Relaxed structures: P63/mmc Mg(0001) on Pm-3m KTaO3(110)

10 cells of Mg(0001) on 4 of KTaO3(110), with [1-100] along [1-10]; the film is strained by +3.5% and +1.4% in the plane and −1.1% along its normal. The learned potential PET-MAD placed the film on the substrate, for up to three pairs of terminations. DFT then relaxed up to 6 Å on each side of the interface, with the rest of the substrate held and the rest of the film rigid, and the same atoms of each slab alone.

The interface (K28Mg50O84Ta28), relaxed in r2SCAN+rVV10:
190
Lattice="0 5.6315 0 -15.9281 0 0 0 0 44.8" pbc="T T F"
O -13.935 3.974 6.686
O -9.953 3.974 6.686
O -5.971 3.974 6.686
O -1.989 3.974 6.686
K -11.948 5.551 7.452
K -7.966 5.551 7.452
K -3.984 5.551 7.452
K -0.002 5.551 7.452
O -11.946 2.581 8.041
O -7.964 2.581 8.041
O -3.982 2.581 8.041
O 0 2.581 8.041
Ta -13.945 2.902 8.121
Ta -9.963 2.902 8.121
Ta -5.981 2.902 8.121
Ta -1.999 2.902 8.121
O -13.936 1.135 9.236
O -9.954 1.135 9.236
O -5.972 1.135 9.236
O -1.99 1.135 9.236
O -13.941 4.091 9.524
O -9.959 4.091 9.524
O -5.976 4.091 9.524
O -1.994 4.091 9.524
Ta -13.938 0.048 10.809
Ta -9.956 0.048 10.809
Ta -5.974 0.048 10.809
Ta -1.992 0.048 10.809
O -11.947 5.622 10.847
O -7.964 5.622 10.847
O -3.982 5.622 10.847
O 0 5.622 10.847
K -11.948 2.818 10.863
K -7.966 2.818 10.863
K -3.984 2.818 10.863
K -0.002 2.818 10.863
O -13.937 1.408 12.224
O -9.955 1.408 12.224
O -5.973 1.408 12.224
O -1.991 1.408 12.224
O -13.937 4.224 12.224
O -9.955 4.224 12.224
O -5.973 4.224 12.224
O -1.991 4.224 12.224
K -11.946 0 13.632
K -7.964 0 13.632
K -3.982 0 13.632
K 0 0 13.632
Ta -13.937 2.816 13.632
O -11.946 2.816 13.632
Ta -9.955 2.816 13.632
O -7.964 2.816 13.632
Ta -5.973 2.816 13.632
O -3.982 2.816 13.632
Ta -1.991 2.816 13.632
O 0 2.816 13.632
O -13.937 1.408 15.04
O -9.955 1.408 15.04
O -5.973 1.408 15.04
O -1.991 1.408 15.04
O -13.937 4.224 15.04
O -9.955 4.224 15.04
O -5.973 4.224 15.04
O -1.991 4.224 15.04
Ta -13.937 0 16.448
O -11.946 0 16.448
Ta -9.955 0 16.448
O -7.964 0 16.448
Ta -5.973 0 16.448
O -3.982 0 16.448
Ta -1.991 0 16.448
O 0 0 16.448
K -11.946 2.816 16.448
K -7.964 2.816 16.448
K -3.982 2.816 16.448
K 0 2.816 16.448
O -13.937 1.408 17.856
O -9.955 1.408 17.856
O -5.973 1.408 17.856
O -1.991 1.408 17.856
O -13.937 4.224 17.856
O -9.955 4.224 17.856
O -5.973 4.224 17.856
O -1.991 4.224 17.856
K -11.946 0 19.264
K -7.964 0 19.264
K -3.982 0 19.264
K 0 0 19.264
Ta -13.937 2.816 19.264
O -11.946 2.816 19.264
Ta -9.955 2.816 19.264
O -7.964 2.816 19.264
Ta -5.973 2.816 19.264
O -3.982 2.816 19.264
Ta -1.991 2.816 19.264
O 0 2.816 19.264
O -13.932 1.444 20.746
O -9.953 1.432 20.746
O -5.974 1.414 20.716
O -1.99 1.418 20.727
O -13.931 4.236 20.735
O -9.957 4.22 20.744
O -5.979 4.198 20.716
O -1.983 4.204 20.728
K -3.97 2.794 22.035
Ta -5.971 5.629 22.014
Ta -1.991 5.631 22.036
Ta -13.931 0.023 22.072
O -11.934 0.021 22.147
Ta -9.959 0.01 22.061
O -7.954 0.004 22.12
O -0.007 0.014 22.133
K -15.912 2.816 22.055
K -11.95 2.823 22.078
K -7.978 2.804 22.054
O -3.986 5.616 22.084
O -5.952 4.146 23.531
O -5.938 1.273 23.6
O -2.042 1.294 23.627
O -13.922 4.212 23.566
O -9.915 4.203 23.605
O -2.038 4.172 23.569
O -13.925 1.341 23.681
O -9.938 1.335 23.677
Ta -5.958 2.777 24.791
Ta -1.966 2.794 24.831
K -3.988 5.535 24.816
K -7.93 5.55 24.81
K -0.013 5.588 24.812
Ta -9.967 2.839 24.882
O -0.041 2.767 24.906
Ta -13.947 2.891 24.889
K -11.966 5.626 24.933
O -7.897 2.663 25.021
O -11.916 2.871 25.042
O -4 2.665 25.064
O -14.17 3.98 26.494
O -5.931 3.734 26.556
O -2.163 3.679 26.614
O -9.566 3.791 26.607
Mg -4.11 2.74 27.249
Mg -7.678 2.772 27.257
Mg -5.87 5.476 27.722
Mg -0.975 2.517 27.836
Mg -14.982 5.45 27.816
Mg -2.335 5.408 27.773
Mg -9.211 5.532 27.816
Mg -13.709 2.746 28.027
Mg -10.633 2.819 28.028
Mg -12.106 0.193 28.283
Mg -5.747 1.839 30.253
Mg -2.613 1.797 30.349
Mg -7.373 4.616 30.306
Mg -4.142 4.602 30.274
Mg -15.317 1.784 30.424
Mg -8.899 1.82 30.362
Mg -0.913 4.601 30.362
Mg -13.707 4.65 30.526
Mg -10.492 4.675 30.52
Mg -12.107 1.928 30.582
Mg -13.705 2.81 32.941
Mg -10.519 2.81 32.941
Mg -7.334 2.81 32.941
Mg -4.148 2.81 32.941
Mg -0.962 2.81 32.941
Mg -15.298 5.625 32.941
Mg -12.112 5.625 32.941
Mg -8.926 5.625 32.941
Mg -5.741 5.625 32.941
Mg -2.555 5.625 32.941
Mg -15.297 1.86 35.526
Mg -12.111 1.86 35.526
Mg -8.925 1.86 35.526
Mg -5.74 1.86 35.526
Mg -2.554 1.86 35.526
Mg -13.704 4.676 35.526
Mg -10.518 4.676 35.526
Mg -7.333 4.676 35.526
Mg -4.147 4.676 35.526
Mg -0.961 4.676 35.526
Mg -13.704 2.811 38.113
Mg -10.518 2.811 38.113
Mg -7.332 2.811 38.113
Mg -4.147 2.811 38.113
Mg -0.961 2.811 38.113
Mg -15.296 5.627 38.113
Mg -12.111 5.627 38.113
Mg -8.925 5.627 38.113
Mg -5.739 5.627 38.113
Mg -2.554 5.627 38.113

The strained slab of P63/mmc Mg(0001) alone (Mg50), relaxed in r2SCAN+rVV10:
50
Lattice="0 5.6315 0 -15.9281 0 0 0 0 24" pbc="T T F"
Mg -15.281 0.021 6.847
Mg -12.094 0.017 6.848
Mg -8.91 0.018 6.847
Mg -5.725 0.02 6.843
Mg -2.539 0.022 6.842
Mg -13.692 2.835 6.846
Mg -10.503 2.837 6.846
Mg -7.318 2.835 6.843
Mg -4.133 2.839 6.845
Mg -0.947 2.835 6.842
Mg -15.282 1.873 9.427
Mg -12.095 1.873 9.424
Mg -8.907 1.87 9.424
Mg -5.723 1.87 9.424
Mg -2.537 1.87 9.423
Mg -13.69 4.689 9.426
Mg -10.5 4.687 9.43
Mg -7.314 4.684 9.424
Mg -4.13 4.687 9.424
Mg -0.947 4.687 9.423
Mg -15.281 0.022 11.986
Mg -12.095 0.022 11.986
Mg -8.909 0.022 11.986
Mg -5.724 0.022 11.986
Mg -2.538 0.022 11.986
Mg -13.688 2.838 11.986
Mg -10.502 2.838 11.986
Mg -7.316 2.838 11.986
Mg -4.131 2.838 11.986
Mg -0.945 2.838 11.986
Mg -15.279 1.888 14.572
Mg -12.094 1.888 14.572
Mg -8.908 1.888 14.572
Mg -5.723 1.888 14.572
Mg -2.537 1.888 14.572
Mg -13.687 4.703 14.572
Mg -10.501 4.703 14.572
Mg -7.315 4.703 14.572
Mg -4.13 4.703 14.572
Mg -0.944 4.703 14.572
Mg -15.279 0.023 17.158
Mg -12.094 0.023 17.158
Mg -8.908 0.023 17.158
Mg -5.722 0.023 17.158
Mg -2.537 0.023 17.158
Mg -13.686 2.839 17.158
Mg -10.501 2.839 17.158
Mg -7.315 2.839 17.158
Mg -4.13 2.839 17.158
Mg -0.944 2.839 17.158
